Relaxed structures: Fm-3m BaF2(111) on Cmcm CsCuO(110)

7 cells of BaF2(111) on 4 of CsCuO(110), with [12-3] along [1-14]; the film is strained by +2.9% and −1.4% in the plane and −0.5% along its normal. The learned potential PET-MAD placed the film on the substrate, for up to three pairs of terminations. DFT then relaxed up to 6 Å on each side of the interface, with the rest of the substrate held and the rest of the film rigid, and the same atoms of each slab alone.

The interface (42 Ba, 40 Cs, 40 Cu, 84 F and 40 O atoms), relaxed in r2SCAN+rVV10:
246
Lattice="9.8321 5.9262 0 -9.8321 5.9262 0 0 0 60.48" pbc="T T F"
Cs -3.685 3.441 7.363
Cs 1.231 3.441 7.363
Cs -3.685 9.367 7.363
Cs 1.231 9.367 7.363
O -6.156 5.013 8.363
O -1.24 5.013 8.363
O 3.676 5.013 8.363
O -1.24 10.939 8.363
Cu -0.011 0.279 8.963
Cu -7.38 6.211 8.963
Cu -4.927 6.205 8.963
Cu -2.464 6.211 8.963
Cu -0.01 6.205 8.963
Cu 2.452 6.211 8.963
Cu 4.906 6.205 8.963
Cu 7.368 6.211 8.963
O 1.218 1.478 9.577
O -3.698 7.404 9.577
O 1.218 7.404 9.577
O 6.134 7.404 9.577
Cs -1.233 3.069 10.644
Cs 3.683 3.069 10.644
Cs -1.233 8.995 10.644
Cs 3.683 8.995 10.644
Cs -8.603 6.312 12.5
Cs -3.687 6.312 12.5
Cs 1.229 6.312 12.5
Cs 6.145 6.312 12.5
O -1.229 2.047 13.476
O -6.145 7.973 13.476
O -1.229 7.973 13.476
O 3.687 7.973 13.476
Cu -4.916 3.206 14.157
Cu -2.458 3.206 14.157
Cu 0 3.206 14.157
Cu 2.458 3.206 14.157
Cu 4.916 3.206 14.157
Cu -2.458 9.132 14.157
Cu 0 9.132 14.157
Cu 2.458 9.132 14.157
O -3.687 4.365 14.838
O 1.229 4.365 14.838
O 6.145 4.365 14.838
O 1.229 10.291 14.838
Cs -6.145 6.025 15.815
Cs -1.229 6.025 15.815
Cs 3.687 6.025 15.815
Cs 8.603 6.025 15.815
Cs -3.687 3.268 17.678
Cs 1.229 3.268 17.678
Cs -3.687 9.195 17.678
Cs 1.229 9.195 17.678
O -6.145 4.929 18.654
O -1.229 4.929 18.654
O 3.687 4.929 18.654
O -1.229 10.855 18.654
Cu 0 0.162 19.335
Cu -7.374 6.088 19.335
Cu -4.916 6.088 19.335
Cu -2.458 6.088 19.335
Cu 0 6.088 19.335
Cu 2.458 6.088 19.335
Cu 4.916 6.088 19.335
Cu 7.374 6.088 19.335
O 1.229 1.321 20.017
O -3.687 7.247 20.017
O 1.229 7.247 20.017
O 6.145 7.247 20.017
Cs -1.229 2.981 20.993
Cs 3.687 2.981 20.993
Cs -1.229 8.908 20.993
Cs 3.687 8.908 20.993
Cs -8.603 6.151 22.856
Cs -3.687 6.151 22.856
Cs 1.229 6.151 22.856
Cs 6.145 6.151 22.856
O -1.229 1.885 23.832
O -6.145 7.811 23.832
O -1.229 7.811 23.832
O 3.687 7.811 23.832
Cu -4.916 3.044 24.513
Cu -2.458 3.044 24.513
Cu 0 3.044 24.513
Cu 2.458 3.044 24.513
Cu 4.916 3.044 24.513
Cu -2.458 8.97 24.513
Cu 0 8.97 24.513
Cu 2.458 8.97 24.513
O -3.687 4.203 25.195
O 1.229 4.203 25.195
O 6.145 4.203 25.195
O 1.229 10.129 25.195
Cs -6.145 5.864 26.171
Cs -1.229 5.864 26.171
Cs 3.687 5.864 26.171
Cs 8.603 5.864 26.171
Cs 1.288 3.228 28.037
Cs -3.655 3.257 28.05
Cs -3.644 9.098 28.058
Cs 1.253 9.114 28.071
O -1.214 4.932 29.038
O 3.706 4.842 29.061
O -6.072 4.897 29.078
O -1.158 10.733 29.095
Cu 0.063 0.076 29.733
Cu 4.958 6.002 29.69
Cu 7.424 5.981 29.711
Cu -7.319 6.056 29.722
Cu -4.859 6.044 29.81
Cu 0.035 6.028 29.773
Cu 2.484 5.98 29.795
Cu -2.427 6.067 29.786
O 1.269 1.29 30.34
O 6.194 7.169 30.305
O 1.27 7.128 30.513
O -3.646 7.203 30.517
Cs -1.155 2.88 31.127
Cs 3.7 8.785 31.167
Cs 3.795 2.945 31.284
Cs -1.181 8.838 31.308
F 6.665 4.165 33.626
F 1.029 9.337 33.647
F 2.481 4.955 33.694
F -0.443 1.733 33.837
F -1.757 5.848 33.767
F -6.039 6.778 33.803
F 5.205 8.524 33.78
Ba 0.619 6.731 34.348
Ba 4.805 5.913 34.419
Ba -3.631 7.564 34.419
Ba -0.855 11.035 34.497
Ba 1.933 2.517 34.579
Ba -2.3 3.415 34.636
Ba -6.506 4.288 34.584
F 2.916 7.622 35.345
F -1.267 8.472 35.311
F 4.351 3.393 35.362
F 0.112 4.259 35.415
F -4.143 5.115 35.443
F -8.37 5.94 35.446
F 7.1 6.771 35.408
F 4.758 5.901 37.09
F 0.56 6.754 37.072
F -3.649 7.598 37.1
F -0.87 10.978 37.124
F 1.957 2.518 37.174
F -2.269 3.369 37.204
F -6.49 4.213 37.172
Ba 4.327 3.386 38.004
Ba 0.102 4.254 38.038
Ba 7.102 6.758 38.042
Ba 2.899 7.602 38.003
Ba -1.299 8.451 37.98
Ba -4.129 5.098 38.06
Ba -8.353 5.924 38.066
F -0.362 1.712 38.91
F 6.66 4.252 38.91
F 2.447 5.098 38.91
F -1.767 5.945 38.91
F -5.981 6.792 38.91
F 5.256 8.485 38.91
F 1.042 9.332 38.91
F 4.298 3.375 40.696
F 0.084 4.221 40.696
F -4.129 5.068 40.696
F -8.343 5.915 40.696
F 7.107 6.761 40.696
F 2.893 7.608 40.696
F -1.32 8.454 40.696
Ba -0.373 1.698 41.572
Ba 6.649 4.237 41.572
Ba 2.436 5.084 41.572
Ba -1.778 5.931 41.572
Ba -5.992 6.777 41.572
Ba 5.245 8.47 41.572
Ba 1.031 9.317 41.572
F 1.979 2.559 42.447
F -2.235 3.405 42.447
F -6.449 4.252 42.447
F 4.788 5.945 42.447
F 0.574 6.792 42.447
F -3.64 7.638 42.447
F -0.831 11.025 42.447
F -0.384 1.682 44.232
F 6.639 4.221 44.232
F 2.425 5.068 44.232
F -1.788 5.915 44.232
F -6.002 6.761 44.232
F 5.234 8.454 44.232
F 1.021 9.301 44.232
Ba 1.967 2.544 45.108
Ba -2.246 3.391 45.108
Ba -6.46 4.237 45.108
Ba 4.777 5.931 45.108
Ba 0.563 6.777 45.108
Ba -3.651 7.624 45.108
Ba -0.842 11.01 45.108
F 4.319 3.405 45.983
F 0.106 4.252 45.983
F -4.108 5.098 45.983
F -8.322 5.945 45.983
F 7.129 6.792 45.983
F 2.915 7.638 45.983
F -1.299 8.485 45.983
F 1.957 2.528 47.768
F -2.257 3.375 47.768
F -6.47 4.221 47.768
F 4.766 5.915 47.768
F 0.553 6.761 47.768
F -3.661 7.608 47.768
F -0.852 10.994 47.768
Ba 4.307 3.396 48.656
Ba 0.093 4.242 48.656
Ba -4.121 5.089 48.656
Ba -8.335 5.936 48.656
Ba 7.116 6.782 48.656
Ba 2.902 7.629 48.656
Ba -1.312 8.475 48.656
F -0.358 1.721 49.552
F 6.665 4.261 49.552
F 2.451 5.108 49.552
F -1.762 5.954 49.552
F -5.976 6.801 49.552
F 5.261 8.494 49.552
F 1.047 9.341 49.552
F 4.304 3.379 51.293
F 0.09 4.225 51.293
F -4.124 5.072 51.293
F -8.337 5.918 51.293
F 7.113 6.765 51.293
F 2.899 7.612 51.293
F -1.315 8.458 51.293
Ba -0.37 1.7 52.187
Ba 6.653 4.24 52.187
Ba 2.439 5.087 52.187
Ba -1.775 5.933 52.187
Ba -5.989 6.78 52.187
Ba 5.248 8.473 52.187
Ba 1.034 9.319 52.187
F 1.982 2.556 52.991
F -2.232 3.402 52.991
F -6.446 4.249 52.991
F 4.791 5.942 52.991
F 0.577 6.789 52.991
F -3.637 7.635 52.991
F -0.828 11.022 52.991

The strained slab of Fm-3m BaF2(111) alone (42 Ba and 84 F atoms), relaxed in r2SCAN+rVV10:
126
Lattice="9.8321 5.9262 0 -9.8321 5.9262 0 0 0 33.6" pbc="T T F"
F -0.374 1.683 7.151
F 6.65 4.221 7.151
F 2.437 5.069 7.151
F -1.777 5.915 7.151
F -5.992 6.76 7.151
F 5.247 8.454 7.152
F 1.032 9.299 7.152
Ba 1.973 2.528 7.955
Ba -2.24 3.38 7.954
Ba -6.453 4.224 7.955
Ba 4.782 5.919 7.955
Ba 0.571 6.763 7.955
Ba -3.646 7.612 7.955
Ba -0.837 10.996 7.955
F 4.324 3.394 8.847
F 0.113 4.241 8.848
F -4.1 5.089 8.847
F -8.316 5.935 8.847
F 7.137 6.781 8.845
F 2.923 7.627 8.849
F -1.292 8.475 8.847
F 1.966 2.52 10.587
F -2.249 3.366 10.586
F -6.462 4.213 10.587
F 4.774 5.907 10.587
F 0.562 6.752 10.587
F -3.654 7.601 10.588
F -0.844 10.987 10.587
Ba 4.318 3.384 11.484
Ba 0.103 4.23 11.484
Ba -4.111 5.076 11.485
Ba -8.322 5.924 11.484
Ba 7.126 6.771 11.482
Ba 2.913 7.614 11.485
Ba -1.301 8.463 11.484
F -0.35 1.713 12.369
F 6.673 4.252 12.369
F 2.46 5.099 12.369
F -1.754 5.946 12.369
F -5.968 6.792 12.369
F 5.269 8.485 12.369
F 1.055 9.332 12.369
F 4.311 3.375 14.154
F 0.097 4.222 14.154
F -4.117 5.068 14.154
F -8.33 5.915 14.154
F 7.12 6.762 14.154
F 2.906 7.608 14.154
F -1.307 8.455 14.154
Ba -0.361 1.698 15.03
Ba 6.662 4.238 15.03
Ba 2.449 5.085 15.03
Ba -1.765 5.931 15.03
Ba -5.979 6.778 15.03
Ba 5.258 8.471 15.03
Ba 1.044 9.317 15.03
F 1.991 2.559 15.905
F -2.222 3.406 15.905
F -6.436 4.252 15.905
F 4.801 5.946 15.905
F 0.587 6.792 15.905
F -3.627 7.639 15.905
F -0.818 11.025 15.905
F -0.371 1.682 17.691
F 6.652 4.222 17.691
F 2.438 5.068 17.691
F -1.776 5.915 17.691
F -5.989 6.762 17.691
F 5.247 8.455 17.691
F 1.034 9.301 17.691
Ba 1.98 2.545 18.567
Ba -2.233 3.391 18.567
Ba -6.447 4.238 18.567
Ba 4.79 5.931 18.567
Ba 0.576 6.778 18.567
Ba -3.638 7.624 18.567
Ba -0.829 11.011 18.567
F 4.332 3.406 19.442
F 0.119 4.252 19.442
F -4.095 5.099 19.442
F -8.309 5.946 19.442
F 7.142 6.792 19.442
F 2.928 7.639 19.442
F -1.286 8.485 19.442
F 1.97 2.529 21.227
F -2.244 3.375 21.227
F -6.458 4.222 21.227
F 4.779 5.915 21.227
F 0.565 6.762 21.227
F -3.648 7.608 21.227
F -0.839 10.995 21.227
Ba 4.319 3.396 22.114
Ba 0.106 4.243 22.114
Ba -4.108 5.089 22.114
Ba -8.322 5.936 22.114
Ba 7.129 6.783 22.114
Ba 2.915 7.629 22.114
Ba -1.299 8.476 22.114
F -0.345 1.722 23.011
F 6.678 4.262 23.011
F 2.464 5.108 23.011
F -1.749 5.955 23.011
F -5.963 6.801 23.011
F 5.274 8.495 23.011
F 1.06 9.341 23.011
F 4.317 3.379 24.752
F 0.103 4.226 24.752
F -4.111 5.072 24.752
F -8.325 5.919 24.752
F 7.126 6.765 24.752
F 2.912 7.612 24.752
F -1.302 8.459 24.752
Ba -0.358 1.7 25.645
Ba 6.665 4.24 25.645
Ba 2.452 5.087 25.645
Ba -1.762 5.933 25.645
Ba -5.976 6.78 25.645
Ba 5.261 8.473 25.645
Ba 1.047 9.32 25.645
F 1.994 2.556 26.45
F -2.219 3.403 26.45
F -6.433 4.249 26.45
F 4.803 5.942 26.45
F 0.59 6.789 26.45
F -3.624 7.636 26.45
F -0.815 11.022 26.45
